Relaxed structures: MoSi2 on CdZnTe2(001)

The contact is strained to fit the semiconductor's face, in one or more orientations, and the learned potential PET-MAD chose the terminations. DFT then relaxed each cell, with the semiconductor's middle held.

A periodic cell with two interfaces (Cd7Mo16Si31Te17Zn8), relaxed in r2SCAN:
79
Lattice="4.4678 4.4678 0 -4.4678 4.4678 0 -2.3796 -0.0594 41.26" pbc="T T T"
Te -2.234 4.468 0
Te 2.234 4.468 0
Cd -2.234 2.234 1.724
Cd -2.234 6.702 1.724
Te 0 2.234 3.447
Te 0 6.702 3.447
Zn -4.468 4.468 4.912
Zn 0 4.468 4.912
Te -2.234 4.468 6.376
Te 2.234 4.468 6.376
Cd -2.27 2.23 8.102
Cd -2.115 6.693 8.11
Te 0.03 2.182 9.718
Te 0.032 6.907 9.911
Zn 0.051 4.505 10.83
Te 2.217 4.35 12.541
Te -2.209 4.366 12.518
Cd -0.039 1.811 12.577
Zn -0.649 6.654 12.733
Si -0.006 2.216 15.104
Si -2.214 4.375 15.125
Si 2.159 4.409 15.136
Si 0.037 6.623 15.055
Mo -4.485 4.402 16.44
Mo -2.248 2.163 16.46
Mo -0.019 4.409 16.47
Mo -2.236 6.632 16.456
Si -0.005 2.168 17.699
Si -2.257 4.397 17.717
Si 2.22 4.399 17.72
Si -0.008 6.644 17.698
Si -2.246 2.168 19.046
Si -4.48 4.402 19.043
Si -0.013 4.403 19.049
Si -2.244 6.635 19.044
Mo -0.013 2.166 20.351
Mo -2.246 4.403 20.356
Mo 2.223 4.402 20.356
Mo -0.012 6.637 20.352
Si -2.246 2.168 21.642
Si -4.479 4.402 21.64
Si -0.012 4.402 21.644
Si -2.246 6.636 21.641
Si -0.011 2.168 22.994
Si -2.245 4.402 22.994
Si 2.222 4.402 22.994
Si -0.011 6.636 22.995
Mo -2.245 2.168 24.293
Mo -4.479 4.402 24.29
Mo -0.011 4.402 24.279
Mo -2.245 6.636 24.294
Si -0.011 2.166 25.591
Si -2.248 4.402 25.591
Si 2.226 4.402 25.593
Si -0.011 6.638 25.591
Si -2.245 2.168 26.91
Si -4.479 4.402 26.901
Si -0.008 4.402 26.905
Si -2.245 6.636 26.91
Mo -0.01 2.148 28.191
Mo -2.264 4.402 28.205
Mo 2.245 4.402 28.21
Mo -0.01 6.656 28.191
Si -0.017 4.402 29.378
Si -2.252 2.171 29.492
Si -2.254 6.635 29.492
Te -4.451 4.404 29.983
Te -1.903 2.193 32.063
Te -1.904 6.618 32.063
Zn -2.44 4.406 33.403
Zn 2.031 4.406 33.373
Te -4.614 4.408 34.884
Te -0.146 4.408 34.884
Cd -0.146 2.175 36.607
Cd -0.146 6.642 36.607
Te -2.38 2.175 38.331
Te -2.38 6.642 38.331
Zn -2.38 4.408 39.795
Zn 2.088 4.408 39.795

A periodic cell with two interfaces (Cd8Mo14Si25Te18Zn8), relaxed in r2SCAN:
73
Lattice="4.4678 4.4678 0 -4.4678 4.4678 0 -0.4103 -2.232 41.1064" pbc="T T T"
Te -2.234 4.468 0
Te 2.234 4.468 0
Cd -2.234 2.234 1.724
Cd 2.234 2.234 1.724
Te 0 2.234 3.447
Te 0 6.702 3.447
Zn 0 0 4.912
Zn 0 4.468 4.912
Te -2.234 4.468 6.376
Te 2.234 4.468 6.376
Cd -2.271 2.234 8.097
Cd 2.196 2.234 8.097
Te -0.042 2.23 9.807
Te -0.042 6.698 9.807
Zn -0.015 -0.004 11.259
Zn -0.014 4.464 11.259
Te -2.292 4.463 12.762
Te 2.175 4.463 12.762
Mo -2.413 2.229 14.671
Mo 2.055 2.229 14.671
Si -3.427 4.463 15.402
Si 1.042 4.463 15.402
Si -0.192 2.231 15.839
Si -0.192 6.697 15.839
Mo -1.273 4.464 16.668
Mo 3.194 4.464 16.669
Si -2.406 2.23 17.207
Si 2.062 2.229 17.207
Si -3.518 4.464 17.934
Si 0.951 4.464 17.936
Mo -0.171 2.231 18.58
Mo -0.171 6.696 18.58
Si -1.286 4.464 19.196
Si 3.184 4.464 19.195
Si -2.423 2.231 19.864
Si 2.045 2.229 19.864
Mo -3.541 4.464 20.546
Mo 0.929 4.464 20.547
Si -0.182 2.231 21.173
Si -0.182 6.697 21.173
Si -1.326 -0.004 21.826
Si -1.315 4.464 21.851
Mo -2.433 2.225 22.501
Mo 2.035 2.235 22.501
Si 0.905 -0.004 23.096
Si 0.929 4.464 23.133
Si -0.199 2.234 23.826
Si -0.199 6.692 23.826
Mo -1.323 4.463 24.4
Mo -1.343 -0.005 24.494
Si -2.421 2.237 25.145
Si 2.047 2.221 25.146
Si 0.942 -0.005 25.63
Si 0.835 4.464 25.68
Mo -0.2 2.227 26.405
Mo -0.2 6.7 26.404
Si -0.923 -0.004 26.995
Te 1.921 2.204 28.301
Te -2.546 2.262 28.301
Cd -2.626 4.467 30.132
Cd 1.808 4.468 30.056
Te -0.421 0.002 31.803
Te -0.387 4.469 31.821
Zn -0.408 2.227 33.28
Zn -0.408 6.712 33.28
Te -2.644 2.236 34.73
Te 1.824 2.236 34.73
Cd -2.644 4.47 36.454
Cd 1.824 4.47 36.454
Te -0.41 0.002 38.177
Te -0.41 4.47 38.177
Zn -0.41 2.236 39.642
Zn -0.41 6.704 39.642
